Relaxed structures from a DFT study of the reaction CH3* + H* → CH4(g) (recombinative desorption) at two neighbouring rebonded atoms at a step's foot (Si-CH3 and Ge-H) on otherwise Cl-covered Si(001)-2×1 with rebonded SB steps

They can include metastable forms and reference structures, such as a clean host or a free molecule. Learned potentials proposed many of the starting structures, and made any amorphous part.

A slab (CCl26GeH68Si203), relaxed in r2SCAN+rVV10 with the first 128 atoms held:
299
Lattice="15.3748 0 0 0 30.7495 0 0 0 25" pbc="T T F"
H 1.922 0.789 6
H 5.766 0.789 6
H 9.609 0.789 6
H 13.453 0.789 6
H 1.922 3.055 6
H 5.766 3.055 6
H 9.609 3.055 6
H 13.453 3.055 6
H 1.922 4.633 6
H 5.766 4.633 6
H 9.609 4.633 6
H 13.453 4.633 6
H 1.922 6.899 6
H 5.766 6.899 6
H 9.609 6.899 6
H 13.453 6.899 6
H 1.922 8.476 6
H 5.766 8.476 6
H 9.609 8.476 6
H 13.453 8.476 6
H 1.922 10.742 6
H 5.766 10.742 6
H 9.609 10.742 6
H 13.453 10.742 6
H 1.922 12.32 6
H 5.766 12.32 6
H 9.609 12.32 6
H 13.453 12.32 6
H 1.922 14.586 6
H 5.766 14.586 6
H 9.609 14.586 6
H 13.453 14.586 6
H 1.922 16.164 6
H 5.766 16.164 6
H 9.609 16.164 6
H 13.453 16.164 6
H 1.922 18.43 6
H 5.766 18.43 6
H 9.609 18.43 6
H 13.453 18.43 6
H 1.922 20.007 6
H 5.766 20.007 6
H 9.609 20.007 6
H 13.453 20.007 6
H 1.922 22.273 6
H 5.766 22.273 6
H 9.609 22.273 6
H 13.453 22.273 6
H 1.922 23.851 6
H 5.766 23.851 6
H 9.609 23.851 6
H 13.453 23.851 6
H 1.922 26.117 6
H 5.766 26.117 6
H 9.609 26.117 6
H 13.453 26.117 6
H 1.922 27.695 6
H 5.766 27.695 6
H 9.609 27.695 6
H 13.453 27.695 6
H 1.922 29.961 6
H 5.766 29.961 6
H 9.609 29.961 6
H 13.453 29.961 6
Si 1.922 1.922 6.968
Si 5.766 1.922 6.968
Si 9.609 1.922 6.968
Si 13.453 1.922 6.968
Si 1.922 5.766 6.968
Si 5.766 5.766 6.968
Si 9.609 5.766 6.968
Si 13.453 5.766 6.968
Si 1.922 9.609 6.968
Si 5.766 9.609 6.968
Si 9.609 9.609 6.968
Si 13.453 9.609 6.968
Si 1.922 13.453 6.968
Si 5.766 13.453 6.968
Si 9.609 13.453 6.968
Si 13.453 13.453 6.968
Si 1.922 17.297 6.968
Si 5.766 17.297 6.968
Si 9.609 17.297 6.968
Si 13.453 17.297 6.968
Si 1.922 21.14 6.968
Si 5.766 21.14 6.968
Si 9.609 21.14 6.968
Si 13.453 21.14 6.968
Si 1.922 24.984 6.968
Si 5.766 24.984 6.968
Si 9.609 24.984 6.968
Si 13.453 24.984 6.968
Si 1.922 28.828 6.968
Si 5.766 28.828 6.968
Si 9.609 28.828 6.968
Si 13.453 28.828 6.968
Si 0 1.922 8.327
Si 3.844 1.922 8.327
Si 7.687 1.922 8.327
Si 11.531 1.922 8.327
Si 0 5.766 8.327
Si 3.844 5.766 8.327
Si 7.687 5.766 8.327
Si 11.531 5.766 8.327
Si 0 9.609 8.327
Si 3.844 9.609 8.327
Si 7.687 9.609 8.327
Si 11.531 9.609 8.327
Si 0 13.453 8.327
Si 3.844 13.453 8.327
Si 7.687 13.453 8.327
Si 11.531 13.453 8.327
Si 0 17.297 8.327
Si 3.844 17.297 8.327
Si 7.687 17.297 8.327
Si 11.531 17.297 8.327
Si 0 21.14 8.327
Si 3.844 21.14 8.327
Si 7.687 21.14 8.327
Si 11.531 21.14 8.327
Si 0 24.984 8.327
Si 3.844 24.984 8.327
Si 7.687 24.984 8.327
Si 11.531 24.984 8.327
Si 0 28.828 8.327
Si 3.844 28.828 8.327
Si 7.687 28.828 8.327
Si 11.531 28.828 8.327
Si 0.001 3.844 9.631
Si 3.844 3.844 9.632
Si 7.688 3.844 9.632
Si 11.532 3.843 9.632
Si 3.863 11.527 9.62
Si 7.672 11.529 9.62
Si 11.545 11.527 9.621
Si 15.359 11.528 9.62
Si 3.859 26.91 9.62
Si 7.671 26.908 9.619
Si 11.547 26.909 9.619
Si 15.359 26.909 9.62
Si 3.869 15.381 9.67
Si 7.664 15.381 9.669
Si 11.555 15.381 9.67
Si 15.35 15.381 9.67
Si 3.876 19.219 9.708
Si 7.655 19.219 9.709
Si 11.564 19.218 9.709
Si 15.342 19.219 9.709
Si 3.868 23.056 9.669
Si 7.662 23.056 9.67
Si 11.555 23.056 9.669
Si 15.35 23.056 9.669
Si 0 7.719 9.788
Si 3.847 7.72 9.79
Si 7.684 7.72 9.789
Si 11.532 7.721 9.791
Si 3.845 30.717 9.789
Si 7.683 30.718 9.79
Si 11.533 30.717 9.789
Si 15.373 30.717 9.79
Si 1.923 11.514 10.885
Si 9.606 11.511 10.887
Si 1.922 26.921 10.885
Si 9.609 26.921 10.884
Si 1.922 3.843 10.952
Si 5.766 3.844 10.951
Si 9.61 3.843 10.952
Si 13.454 3.841 10.952
Si 5.767 11.584 10.96
Si 13.454 11.583 10.956
Si 1.922 15.389 10.955
Si 9.609 15.384 10.957
Si 1.922 19.218 11.004
Si 9.609 19.218 11.004
Si 1.921 23.048 10.954
Si 9.609 23.048 10.954
Si 5.765 26.851 10.957
Si 13.453 26.85 10.957
Si 5.767 15.427 11.072
Si 13.452 15.426 11.072
Si 5.765 23.007 11.072
Si 13.452 23.007 11.071
Si 1.924 7.766 11.224
Si 5.766 7.79 11.237
Si 9.607 7.775 11.226
Si 13.457 7.782 11.232
Si 5.765 19.218 11.168
Si 13.453 19.218 11.168
Si 1.922 30.67 11.226
Si 5.764 30.654 11.236
Si 9.609 30.67 11.225
Si 13.452 30.652 11.235
Si 1.924 13.416 12.185
Si 9.607 13.413 12.189
Si 1.922 25.019 12.187
Si 9.609 25.019 12.186
Si 5.771 13.472 12.341
Si 13.454 13.472 12.342
Si 1.923 17.276 12.31
Si 9.608 17.274 12.307
Si 1.923 21.162 12.308
Si 9.609 21.161 12.308
Si 5.766 24.963 12.34
Si 13.452 24.962 12.341
Si 1.922 1.991 12.424
Si 5.766 1.988 12.423
Si 9.611 1.992 12.424
Si 13.452 1.984 12.423
Si 1.922 5.694 12.423
Si 5.765 5.704 12.419
Si 9.61 5.7 12.417
Si 13.455 5.7 12.419
Si 1.926 9.844 12.525
Si 9.575 9.853 12.527
Si 13.469 9.869 12.541
Si 5.765 17.274 12.546
Si 13.451 17.273 12.548
Si 5.765 21.162 12.548
Si 13.452 21.162 12.547
Si 1.923 28.59 12.525
Si 5.766 28.563 12.547
Si 9.609 28.59 12.523
Si 13.454 28.562 12.548
Si 5.783 9.879 12.556
Si 3.845 2.628 13.634
Si 7.687 2.631 13.633
Si 11.533 2.631 13.637
Si 15.373 2.628 13.634
Si 0 5.055 13.632
Si 3.846 5.056 13.631
Si 7.687 5.058 13.623
Si 11.532 5.059 13.625
Si 0.054 13.13 13.581
Si 3.796 13.134 13.58
Si 7.74 13.111 13.585
Si 11.479 13.148 13.585
Si 0.051 25.303 13.583
Si 3.792 25.305 13.584
Si 7.738 25.304 13.584
Si 11.478 25.306 13.584
Si 0.025 10.625 13.731
Si 3.832 10.627 13.724
Si 0.019 27.809 13.737
Si 3.825 27.81 13.737
Si 7.706 27.809 13.735
Si 11.512 27.81 13.736
Si 7.702 10.605 13.798
Ge 11.509 10.609 13.781
Si 0.103 17.18 13.8
Si 3.74 17.18 13.802
Si 7.79 17.177 13.799
Si 11.425 17.185 13.802
Si 0.104 21.257 13.8
Si 3.74 21.258 13.801
Si 7.792 21.254 13.802
Si 11.426 21.257 13.802
Si 0.701 15.064 14.904
Si 3.142 15.065 14.905
Si 8.384 15.058 14.895
Si 10.824 15.075 14.906
Si 0.702 23.37 14.908
Si 3.143 23.371 14.908
Si 8.387 23.369 14.907
Si 10.829 23.372 14.907
Si 0.705 19.218 14.976
Si 3.138 19.219 14.98
Si 8.391 19.215 14.978
Si 10.824 19.221 14.98
H 11.511 10.102 15.229
Cl 0 1.907 15.565
Cl 3.845 1.905 15.564
Cl 7.687 1.926 15.569
Cl 11.533 1.923 15.572
Cl 0.001 5.78 15.563
Cl 3.849 5.779 15.563
Cl 7.691 5.78 15.562
Cl 11.53 5.787 15.558
H 7.715 8.902 15.598
C 7.737 9.994 15.572
Cl 3.841 9.931 15.677
Cl 15.361 9.931 15.678
Cl 0.017 28.508 15.679
Cl 3.828 28.506 15.68
Cl 7.707 28.507 15.678
Cl 11.513 28.51 15.677
H 8.646 10.333 16.073
H 6.875 10.368 16.124
Cl 0.042 15.094 16.859
Cl 3.796 15.093 16.862
Cl 7.725 15.08 16.853
Cl 11.476 15.103 16.865
Cl 0.029 19.215 16.925
Cl 3.809 19.223 16.93
Cl 7.709 19.212 16.925
Cl 11.497 19.22 16.929
Cl 0.046 23.342 16.863
Cl 3.801 23.346 16.862
Cl 7.727 23.342 16.861
Cl 11.488 23.345 16.861

A slab (Cl26GeH64Si203), relaxed in r2SCAN+rVV10 with the first 128 atoms held:
294
Lattice="15.3748 0 0 0 30.7495 0 0 0 25" pbc="T T F"
H 1.922 0.789 6
H 5.766 0.789 6
H 9.609 0.789 6
H 13.453 0.789 6
H 1.922 3.055 6
H 5.766 3.055 6
H 9.609 3.055 6
H 13.453 3.055 6
H 1.922 4.633 6
H 5.766 4.633 6
H 9.609 4.633 6
H 13.453 4.633 6
H 1.922 6.899 6
H 5.766 6.899 6
H 9.609 6.899 6
H 13.453 6.899 6
H 1.922 8.476 6
H 5.766 8.476 6
H 9.609 8.476 6
H 13.453 8.476 6
H 1.922 10.742 6
H 5.766 10.742 6
H 9.609 10.742 6
H 13.453 10.742 6
H 1.922 12.32 6
H 5.766 12.32 6
H 9.609 12.32 6
H 13.453 12.32 6
H 1.922 14.586 6
H 5.766 14.586 6
H 9.609 14.586 6
H 13.453 14.586 6
H 1.922 16.164 6
H 5.766 16.164 6
H 9.609 16.164 6
H 13.453 16.164 6
H 1.922 18.43 6
H 5.766 18.43 6
H 9.609 18.43 6
H 13.453 18.43 6
H 1.922 20.007 6
H 5.766 20.007 6
H 9.609 20.007 6
H 13.453 20.007 6
H 1.922 22.273 6
H 5.766 22.273 6
H 9.609 22.273 6
H 13.453 22.273 6
H 1.922 23.851 6
H 5.766 23.851 6
H 9.609 23.851 6
H 13.453 23.851 6
H 1.922 26.117 6
H 5.766 26.117 6
H 9.609 26.117 6
H 13.453 26.117 6
H 1.922 27.695 6
H 5.766 27.695 6
H 9.609 27.695 6
H 13.453 27.695 6
H 1.922 29.961 6
H 5.766 29.961 6
H 9.609 29.961 6
H 13.453 29.961 6
Si 1.922 1.922 6.968
Si 5.766 1.922 6.968
Si 9.609 1.922 6.968
Si 13.453 1.922 6.968
Si 1.922 5.766 6.968
Si 5.766 5.766 6.968
Si 9.609 5.766 6.968
Si 13.453 5.766 6.968
Si 1.922 9.609 6.968
Si 5.766 9.609 6.968
Si 9.609 9.609 6.968
Si 13.453 9.609 6.968
Si 1.922 13.453 6.968
Si 5.766 13.453 6.968
Si 9.609 13.453 6.968
Si 13.453 13.453 6.968
Si 1.922 17.297 6.968
Si 5.766 17.297 6.968
Si 9.609 17.297 6.968
Si 13.453 17.297 6.968
Si 1.922 21.14 6.968
Si 5.766 21.14 6.968
Si 9.609 21.14 6.968
Si 13.453 21.14 6.968
Si 1.922 24.984 6.968
Si 5.766 24.984 6.968
Si 9.609 24.984 6.968
Si 13.453 24.984 6.968
Si 1.922 28.828 6.968
Si 5.766 28.828 6.968
Si 9.609 28.828 6.968
Si 13.453 28.828 6.968
Si 0 1.922 8.327
Si 3.844 1.922 8.327
Si 7.687 1.922 8.327
Si 11.531 1.922 8.327
Si 0 5.766 8.327
Si 3.844 5.766 8.327
Si 7.687 5.766 8.327
Si 11.531 5.766 8.327
Si 0 9.609 8.327
Si 3.844 9.609 8.327
Si 7.687 9.609 8.327
Si 11.531 9.609 8.327
Si 0 13.453 8.327
Si 3.844 13.453 8.327
Si 7.687 13.453 8.327
Si 11.531 13.453 8.327
Si 0 17.297 8.327
Si 3.844 17.297 8.327
Si 7.687 17.297 8.327
Si 11.531 17.297 8.327
Si 0 21.14 8.327
Si 3.844 21.14 8.327
Si 7.687 21.14 8.327
Si 11.531 21.14 8.327
Si 0 24.984 8.327
Si 3.844 24.984 8.327
Si 7.687 24.984 8.327
Si 11.531 24.984 8.327
Si 0 28.828 8.327
Si 3.844 28.828 8.327
Si 7.687 28.828 8.327
Si 11.531 28.828 8.327
Si 0.001 3.843 9.632
Si 3.844 3.844 9.632
Si 7.684 3.843 9.631
Si 11.53 3.843 9.632
Si 0 11.529 9.614
Si 3.87 11.53 9.615
Si 7.684 11.521 9.641
Si 11.54 11.527 9.625
Si 3.86 26.909 9.619
Si 7.671 26.909 9.619
Si 11.547 26.909 9.619
Si 15.358 26.909 9.619
Si 3.871 15.381 9.668
Si 7.659 15.383 9.669
Si 11.554 15.381 9.668
Si 15.355 15.383 9.666
Si 3.875 19.219 9.707
Si 7.653 19.219 9.707
Si 11.563 19.219 9.708
Si 15.342 19.219 9.709
Si 3.867 23.056 9.669
Si 7.662 23.056 9.669
Si 11.555 23.056 9.669
Si 15.35 23.056 9.669
Si 0.006 7.715 9.78
Si 3.848 7.72 9.79
Si 7.671 7.715 9.786
Si 11.521 7.721 9.79
Si 3.845 30.717 9.788
Si 7.685 30.718 9.789
Si 11.533 30.717 9.789
Si 15.373 30.718 9.789
Si 9.607 3.838 10.95
Si 1.933 11.514 10.884
Si 9.632 11.513 10.947
Si 13.456 11.602 10.938
Si 1.922 26.921 10.885
Si 9.609 26.922 10.884
Si 1.922 3.843 10.953
Si 5.764 3.846 10.955
Si 13.453 3.839 10.951
Si 5.768 11.58 10.961
Si 1.925 15.389 10.953
Si 9.606 15.399 10.952
Si 1.922 19.218 11.003
Si 9.607 19.223 11
Si 1.921 23.047 10.954
Si 9.608 23.05 10.953
Si 5.765 26.85 10.957
Si 13.453 26.85 10.957
Si 5.766 15.424 11.075
Si 13.456 15.442 11.063
Si 5.765 23.008 11.071
Si 13.453 23.009 11.071
Si 1.922 7.766 11.223
Si 5.761 7.802 11.243
Si 9.59 7.76 11.224
Si 13.455 7.764 11.208
Si 5.764 19.219 11.166
Si 13.452 19.221 11.167
Si 1.922 30.669 11.224
Si 5.765 30.653 11.234
Si 9.609 30.669 11.224
Si 13.452 30.652 11.234
Si 1.934 13.417 12.183
Si 9.586 13.444 12.204
Si 1.921 25.019 12.186
Si 9.609 25.02 12.186
Si 5.778 13.468 12.342
Si 13.471 13.489 12.33
Si 1.923 17.276 12.308
Si 9.602 17.284 12.309
Si 1.921 21.161 12.308
Si 9.607 21.164 12.308
Si 5.765 24.962 12.341
Si 13.452 24.963 12.342
Si 1.921 1.99 12.424
Si 5.763 1.985 12.421
Si 9.607 1.99 12.425
Si 13.452 1.984 12.424
Si 1.922 5.696 12.423
Si 5.763 5.709 12.418
Si 9.6 5.69 12.419
Si 13.454 5.697 12.419
Si 1.924 9.843 12.525
Si 13.49 9.847 12.496
Si 5.764 17.275 12.544
Si 13.453 17.279 12.549
Si 5.764 21.163 12.546
Si 13.452 21.165 12.548
Si 1.922 28.591 12.524
Si 5.765 28.564 12.547
Si 9.609 28.592 12.523
Si 13.453 28.563 12.547
Si 9.413 9.791 12.584
Si 5.804 9.887 12.557
Ge 11.449 10.682 13.486
Si 3.844 2.631 13.631
Si 7.682 2.628 13.632
Si 11.53 2.632 13.631
Si 15.373 2.629 13.632
Si 0 5.055 13.63
Si 3.846 5.057 13.63
Si 7.678 5.054 13.63
Si 11.528 5.059 13.622
Si 0.06 13.137 13.577
Si 3.801 13.123 13.581
Si 7.735 13.099 13.602
Si 11.486 13.23 13.558
Si 0.051 25.305 13.583
Si 3.791 25.305 13.583
Si 7.738 25.307 13.582
Si 11.479 25.308 13.582
Si 0.018 10.638 13.722
Si 3.839 10.613 13.721
Si 0.019 27.809 13.735
Si 3.824 27.809 13.735
Si 7.706 27.81 13.735
Si 11.511 27.81 13.735
Si 0.105 17.181 13.801
Si 3.74 17.179 13.801
Si 7.786 17.186 13.802
Si 11.422 17.202 13.798
Si 0.104 21.257 13.801
Si 3.739 21.256 13.801
Si 7.789 21.262 13.8
Si 11.425 21.265 13.8
Si 7.636 10.554 13.971
Si 0.707 15.068 14.903
Si 3.148 15.059 14.9
Si 8.358 15.061 14.894
Si 10.8 15.113 14.92
Si 0.701 23.372 14.905
Si 3.142 23.371 14.904
Si 8.387 23.375 14.904
Si 10.828 23.377 14.905
Si 0.707 19.219 14.978
Si 3.139 19.217 14.977
Si 8.387 19.225 14.978
Si 10.819 19.234 14.979
Cl -0.001 1.915 15.566
Cl 3.843 1.916 15.565
Cl 7.685 1.912 15.565
Cl 11.53 1.926 15.567
Cl 3.842 5.769 15.565
Cl 7.687 5.769 15.564
Cl 11.53 5.784 15.555
Cl 15.372 5.772 15.564
Cl 3.837 9.928 15.673
Cl 15.328 9.94 15.666
Cl 0.017 28.5 15.68
Cl 3.826 28.5 15.68
Cl 7.705 28.501 15.68
Cl 11.513 28.503 15.679
Cl 0.043 15.086 16.856
Cl 3.798 15.089 16.858
Cl 7.708 15.107 16.855
Cl 11.47 15.123 16.869
Cl 0.034 19.218 16.928
Cl 3.808 19.218 16.928
Cl 7.718 19.227 16.928
Cl 11.494 19.228 16.928
Cl 0.043 23.347 16.859
Cl 3.8 23.346 16.858
Cl 11.487 23.35 16.858
Cl 7.728 23.35 16.858

A slab (Cl26GeH64Si203), relaxed in r2SCAN+rVV10 with the first 128 atoms held:
294
Lattice="15.3748 0 0 0 30.7495 0 0 0 25" pbc="T T F"
H 1.922 0.789 6
H 5.766 0.789 6
H 9.609 0.789 6
H 13.453 0.789 6
H 1.922 3.055 6
H 5.766 3.055 6
H 9.609 3.055 6
H 13.453 3.055 6
H 1.922 4.633 6
H 5.766 4.633 6
H 9.609 4.633 6
H 13.453 4.633 6
H 1.922 6.899 6
H 5.766 6.899 6
H 9.609 6.899 6
H 13.453 6.899 6
H 1.922 8.476 6
H 5.766 8.476 6
H 9.609 8.476 6
H 13.453 8.476 6
H 1.922 10.742 6
H 5.766 10.742 6
H 9.609 10.742 6
H 13.453 10.742 6
H 1.922 12.32 6
H 5.766 12.32 6
H 9.609 12.32 6
H 13.453 12.32 6
H 1.922 14.586 6
H 5.766 14.586 6
H 9.609 14.586 6
H 13.453 14.586 6
H 1.922 16.164 6
H 5.766 16.164 6
H 9.609 16.164 6
H 13.453 16.164 6
H 1.922 18.43 6
H 5.766 18.43 6
H 9.609 18.43 6
H 13.453 18.43 6
H 1.922 20.007 6
H 5.766 20.007 6
H 9.609 20.007 6
H 13.453 20.007 6
H 1.922 22.273 6
H 5.766 22.273 6
H 9.609 22.273 6
H 13.453 22.273 6
H 1.922 23.851 6
H 5.766 23.851 6
H 9.609 23.851 6
H 13.453 23.851 6
H 1.922 26.117 6
H 5.766 26.117 6
H 9.609 26.117 6
H 13.453 26.117 6
H 1.922 27.695 6
H 5.766 27.695 6
H 9.609 27.695 6
H 13.453 27.695 6
H 1.922 29.961 6
H 5.766 29.961 6
H 9.609 29.961 6
H 13.453 29.961 6
Si 1.922 1.922 6.968
Si 5.766 1.922 6.968
Si 9.609 1.922 6.968
Si 13.453 1.922 6.968
Si 1.922 5.766 6.968
Si 5.766 5.766 6.968
Si 9.609 5.766 6.968
Si 13.453 5.766 6.968
Si 1.922 9.609 6.968
Si 5.766 9.609 6.968
Si 9.609 9.609 6.968
Si 13.453 9.609 6.968
Si 1.922 13.453 6.968
Si 5.766 13.453 6.968
Si 9.609 13.453 6.968
Si 13.453 13.453 6.968
Si 1.922 17.297 6.968
Si 5.766 17.297 6.968
Si 9.609 17.297 6.968
Si 13.453 17.297 6.968
Si 1.922 21.14 6.968
Si 5.766 21.14 6.968
Si 9.609 21.14 6.968
Si 13.453 21.14 6.968
Si 1.922 24.984 6.968
Si 5.766 24.984 6.968
Si 9.609 24.984 6.968
Si 13.453 24.984 6.968
Si 1.922 28.828 6.968
Si 5.766 28.828 6.968
Si 9.609 28.828 6.968
Si 13.453 28.828 6.968
Si 0 1.922 8.327
Si 3.844 1.922 8.327
Si 7.687 1.922 8.327
Si 11.531 1.922 8.327
Si 0 5.766 8.327
Si 3.844 5.766 8.327
Si 7.687 5.766 8.327
Si 11.531 5.766 8.327
Si 0 9.609 8.327
Si 3.844 9.609 8.327
Si 7.687 9.609 8.327
Si 11.531 9.609 8.327
Si 0 13.453 8.327
Si 3.844 13.453 8.327
Si 7.687 13.453 8.327
Si 11.531 13.453 8.327
Si 0 17.297 8.327
Si 3.844 17.297 8.327
Si 7.687 17.297 8.327
Si 11.531 17.297 8.327
Si 0 21.14 8.327
Si 3.844 21.14 8.327
Si 7.687 21.14 8.327
Si 11.531 21.14 8.327
Si 0 24.984 8.327
Si 3.844 24.984 8.327
Si 7.687 24.984 8.327
Si 11.531 24.984 8.327
Si 0 28.828 8.327
Si 3.844 28.828 8.327
Si 7.687 28.828 8.327
Si 11.531 28.828 8.327
Si 0 3.843 9.632
Si 3.843 3.843 9.632
Si 7.687 3.843 9.632
Si 11.531 3.843 9.632
Si 3.858 11.528 9.617
Si 7.68 11.527 9.627
Si 11.547 11.526 9.626
Si 15.358 11.529 9.62
Si 3.86 26.909 9.619
Si 7.671 26.909 9.619
Si 11.547 26.909 9.619
Si 15.358 26.909 9.619
Si 3.867 15.381 9.668
Si 7.662 15.382 9.668
Si 11.556 15.381 9.669
Si 15.351 15.382 9.668
Si 3.875 19.219 9.708
Si 7.654 19.219 9.708
Si 11.563 19.219 9.708
Si 15.342 19.219 9.708
Si 3.868 23.056 9.669
Si 7.662 23.056 9.669
Si 11.555 23.056 9.669
Si 15.35 23.056 9.669
Si 0.001 7.717 9.785
Si 3.845 7.719 9.788
Si 7.683 7.718 9.786
Si 11.533 7.72 9.79
Si 3.845 30.717 9.789
Si 7.685 30.717 9.789
Si 11.533 30.717 9.789
Si 15.373 30.717 9.789
Si 1.922 11.513 10.885
Si 9.616 11.508 10.911
Si 1.922 26.921 10.885
Si 9.609 26.921 10.884
Si 1.922 3.842 10.953
Si 5.765 3.842 10.953
Si 9.609 3.839 10.951
Si 13.453 3.841 10.953
Si 5.766 11.586 10.954
Si 13.451 11.584 10.962
Si 1.922 15.389 10.953
Si 9.608 15.392 10.953
Si 1.921 19.218 11.003
Si 9.608 19.22 11.001
Si 1.921 23.047 10.954
Si 9.609 23.049 10.953
Si 13.453 26.85 10.957
Si 5.765 26.85 10.957
Si 5.765 15.431 11.07
Si 13.455 15.429 11.071
Si 5.765 23.008 11.071
Si 13.453 23.008 11.071
Si 1.923 7.766 11.224
Si 5.765 7.783 11.231
Si 9.604 7.762 11.223
Si 13.458 7.78 11.228
Si 5.764 19.22 11.166
Si 13.453 19.219 11.167
Si 1.922 30.669 11.224
Si 5.765 30.652 11.234
Si 9.609 30.669 11.224
Si 13.453 30.652 11.234
Si 1.922 13.416 12.184
Si 9.617 13.425 12.192
Si 1.921 25.019 12.186
Si 9.609 25.019 12.186
Si 5.76 13.476 12.337
Si 13.459 13.476 12.343
Si 1.921 17.275 12.308
Si 9.607 17.279 12.307
Si 1.921 21.161 12.308
Si 9.608 21.163 12.308
Si 5.765 24.962 12.341
Si 13.453 24.962 12.341
Si 1.922 1.99 12.424
Si 5.765 1.984 12.422
Si 9.609 1.989 12.425
Si 13.453 1.984 12.423
Si 1.922 5.695 12.423
Si 5.764 5.701 12.421
Si 9.608 5.692 12.419
Si 13.455 5.7 12.418
Si 1.927 9.843 12.526
Si 9.588 9.819 12.545
Si 5.76 9.869 12.542
Si 13.472 9.859 12.536
Si 5.764 17.277 12.546
Si 13.453 17.275 12.547
Si 5.764 21.163 12.546
Si 13.452 21.163 12.547
Si 1.922 28.591 12.524
Si 5.765 28.563 12.547
Si 9.609 28.591 12.523
Si 13.453 28.563 12.547
Si -0.001 2.629 13.632
Si 3.845 2.629 13.632
Si 7.685 2.628 13.632
Si 11.533 2.63 13.632
Si -0.001 5.055 13.631
Si 3.845 5.055 13.631
Si 7.685 5.054 13.628
Si 11.533 5.057 13.625
Si 0.056 13.127 13.582
Si 3.791 13.131 13.581
Si 7.738 13.144 13.573
Si 11.486 13.18 13.588
Si 0.051 25.305 13.583
Si 3.791 25.305 13.583
Si 7.738 25.307 13.582
Si 11.479 25.308 13.582
Si 0.024 10.621 13.726
Si 3.828 10.628 13.73
Si 7.692 10.647 13.688
Si 0.019 27.808 13.735
Si 3.824 27.808 13.735
Si 7.706 27.809 13.735
Si 11.512 27.81 13.735
Ge 11.519 10.613 13.797
Si 0.104 17.179 13.801
Si 3.739 17.18 13.801
Si 7.789 17.187 13.799
Si 11.425 17.197 13.8
Si 0.104 21.256 13.801
Si 3.739 21.257 13.801
Si 7.79 21.261 13.8
Si 11.426 21.264 13.8
Si 0.702 15.063 14.903
Si 3.142 15.065 14.903
Si 8.386 15.076 14.905
Si 10.827 15.096 14.909
Si 0.701 23.371 14.904
Si 3.142 23.371 14.904
Si 8.388 23.374 14.904
Si 10.829 23.376 14.904
Si 0.705 19.218 14.978
Si 3.137 19.218 14.978
Si 8.391 19.224 14.977
Si 10.823 19.231 14.977
Cl 0 1.913 15.565
Cl 3.844 1.914 15.565
Cl 7.687 1.916 15.566
Cl 11.531 1.92 15.567
Cl -0.001 5.769 15.564
Cl 3.843 5.77 15.565
Cl 7.687 5.772 15.562
Cl 11.531 5.778 15.559
Cl 3.857 9.939 15.679
Cl 15.366 9.933 15.676
Cl 0.018 28.499 15.68
Cl 3.826 28.5 15.68
Cl 7.705 28.501 15.68
Cl 11.513 28.501 15.679
Cl 0.044 15.088 16.858
Cl 3.8 15.09 16.858
Cl 7.723 15.1 16.858
Cl 11.482 15.12 16.865
Cl 0.034 19.218 16.928
Cl 3.809 19.218 16.928
Cl 7.72 19.223 16.927
Cl 11.495 19.226 16.927
Cl 0.042 23.347 16.858
Cl 3.8 23.347 16.858
Cl 7.729 23.349 16.858
Cl 11.487 23.349 16.858
